Relaxed structures from a DFT study of gaseous SiMe3(NHtBu); name: (tert-butylamino)trimethylsilane

They can include metastable forms and fragments. An ion may have rearranged or come apart. Learned potentials proposed many of the starting structures.

The neutral form of SiMe3(NHtBu) (7 C, 19 H, 1 N and 1 Si atoms, singlet), relaxed in ωB97X-D3(BJ):
28
pbc="F F F"
Si 0.406 -0.25 -1.307
C 1.66 -1.556 -0.806
H 2.578 -1.094 -0.409
H 1.94 -2.168 -1.68
H 1.268 -2.241 -0.038
C -1.07 -1.135 -2.05
H -0.762 -1.673 -2.961
H -1.858 -0.417 -2.328
H -1.51 -1.873 -1.363
C 1.171 0.854 -2.612
H 2.07 1.365 -2.231
H 1.473 0.262 -3.491
H 0.459 1.622 -2.953
C 0.767 0.325 2.257
C -0.457 0.541 1.348
C -1.335 -0.714 1.361
C -1.272 1.735 1.863
N -0.039 0.828 -0.028
H 1.362 -0.533 1.907
H 0.467 0.136 3.301
H 1.416 1.216 2.243
H -1.681 -0.929 2.384
H -0.779 -1.596 1.007
H -2.216 -0.578 0.715
H -1.605 1.573 2.901
H -2.158 1.896 1.229
H -0.665 2.655 1.844
H 0.371 1.748 -0.106

The cation of SiMe3(NHtBu) (7 C, 19 H, 1 N and 1 Si atoms, charge +1, doublet), relaxed in ωB97X-D3(BJ):
28
pbc="F F F"
Si 0.968 -1.195 -0.101
C -0.042 -2.184 1.098
H 0.575 -3.042 1.415
H -0.318 -1.625 2.004
H -0.954 -2.59 0.634
C 2.443 -0.348 0.627
H 2.842 0.436 -0.035
H 2.25 0.083 1.619
H 3.232 -1.11 0.742
C 1.342 -2.103 -1.668
H 2.009 -2.952 -1.442
H 1.864 -1.468 -2.401
H 0.437 -2.519 -2.137
C -0.962 2.411 -1.007
C -0.916 1.199 -0.061
C -0.294 1.555 1.287
C -2.351 0.62 0.125
N -0.183 0.136 -0.717
H -1.566 3.204 -0.544
H -1.425 2.153 -1.973
H 0.048 2.808 -1.188
H -0.915 2.318 1.777
H 0.715 1.971 1.16
H -0.246 0.686 1.959
H -2.967 1.412 0.575
H -2.344 -0.25 0.797
H -2.802 0.335 -0.838
H -0.438 0.061 -1.705
